Relaxed structures: Fm-3m Cu(100) on I-42d CaGeN2(001)

5 cells of Cu(100) on 1 of CaGeN2(001), with [031] along [010]; the film is strained by −3.7% and −3.7% in the plane and +4.4% along its normal. The learned potential PET-MAD placed the film on the substrate, for up to three pairs of terminations. DFT then relaxed up to 6 Å on each side of the interface, with the rest of the substrate held and the rest of the film rigid, and the same atoms of each slab alone.

The interface (Ca11Cu35Ge11N22), relaxed in r2SCAN+rVV10:
79
Lattice="5.4352 0 0 0 5.4352 0 0 0 44.8" pbc="T T F"
N 0.778 1.96 6.644
Ca 2.791 2.735 7.03
Ge 0.262 0.447 7.318
N 1.355 4.582 8.03
N 4.088 0.88 8.12
Ca 0.104 2.784 8.966
Ge 2.734 5.411 8.989
N 3.634 4.009 9.808
N 1.813 1.285 9.944
Ca 5.413 0.003 10.769
Ge 2.728 2.687 10.762
N 1.351 3.634 11.611
N 4.066 1.784 11.684
Ca 2.718 0 12.528
Ge 0 2.718 12.528
N 0.928 1.359 13.412
N 4.507 4.076 13.412
Ge 0 0 14.295
Ca 2.718 2.718 14.295
N 4.076 0.928 15.179
N 1.359 4.507 15.179
Ge 2.718 0 16.062
Ca 0 2.718 16.062
N 1.789 1.359 16.945
N 3.646 4.076 16.945
Ca 0 0 17.829
Ge 2.718 2.718 17.829
N 4.076 1.789 18.712
N 1.359 3.646 18.712
Ca 2.718 0 19.595
Ge 0 2.718 19.595
N 0.933 1.359 20.482
N 4.502 4.064 20.48
Ge 5.418 0.001 21.344
Ca 2.678 2.749 21.477
N 4.051 0.926 22.187
N 1.273 4.563 22.369
Ge 2.719 0.048 23.136
Ca 5.389 2.676 23.107
N 1.855 1.512 23.919
N 3.625 4.069 23.911
Ca 0.084 5.43 24.662
Ge 2.89 2.688 24.97
N 4.485 1.871 25.5
Cu 5.13 3.013 26.951
Cu 4.024 0.778 27.07
Cu 1.821 1.888 27.131
Cu 2.868 4.067 27.074
Cu 0.778 5.13 27.333
Cu 4.532 4.579 28.949
Cu 2.423 0.277 28.988
Cu 0.201 1.355 28.997
Cu 3.488 2.435 28.97
Cu 1.297 3.488 29.014
Cu 2.929 4.06 30.848
Cu 0.757 5.146 30.843
Cu 4.028 0.797 30.852
Cu 1.852 1.881 30.857
Cu 5.103 2.976 30.85
Cu 2.39 0.254 32.711
Cu 0.216 1.341 32.711
Cu 3.478 2.428 32.711
Cu 1.304 3.515 32.711
Cu 4.565 4.603 32.711
Cu 4.021 0.797 34.55
Cu 1.847 1.884 34.55
Cu 5.108 2.971 34.55
Cu 2.934 4.058 34.55
Cu 0.76 5.145 34.55
Cu 2.389 0.255 36.4
Cu 0.215 1.342 36.4
Cu 3.476 2.429 36.4
Cu 1.302 3.516 36.4
Cu 4.563 4.603 36.4
Cu 4.019 0.799 38.206
Cu 1.845 1.886 38.206
Cu 5.106 2.973 38.206
Cu 2.932 4.06 38.206
Cu 0.758 5.147 38.206

The strained slab of Fm-3m Cu(100) alone (Cu35), relaxed in r2SCAN+rVV10:
35
Lattice="5.4352 0 0 0 5.4352 0 0 0 24" pbc="T T F"
Cu 4.044 0.809 6.442
Cu 1.87 1.896 6.442
Cu 5.132 2.983 6.442
Cu 2.957 4.07 6.442
Cu 0.783 5.157 6.442
Cu 2.414 0.266 8.267
Cu 0.24 1.353 8.267
Cu 3.501 2.44 8.267
Cu 1.327 3.527 8.267
Cu 4.588 4.614 8.267
Cu 4.045 0.809 10.135
Cu 1.871 1.897 10.135
Cu 5.131 2.984 10.135
Cu 2.957 4.071 10.135
Cu 0.783 5.158 10.135
Cu 2.414 0.266 12.001
Cu 0.24 1.353 12.001
Cu 3.501 2.44 12.001
Cu 1.327 3.527 12.001
Cu 4.588 4.614 12.001
Cu 4.045 0.809 13.84
Cu 1.871 1.896 13.84
Cu 5.132 2.983 13.84
Cu 2.958 4.07 13.84
Cu 0.784 5.157 13.84
Cu 2.413 0.267 15.69
Cu 0.238 1.354 15.69
Cu 3.5 2.441 15.69
Cu 1.326 3.528 15.69
Cu 4.587 4.615 15.69
Cu 4.043 0.811 17.496
Cu 1.869 1.898 17.496
Cu 5.13 2.985 17.496
Cu 2.956 4.072 17.496
Cu 0.782 5.159 17.496
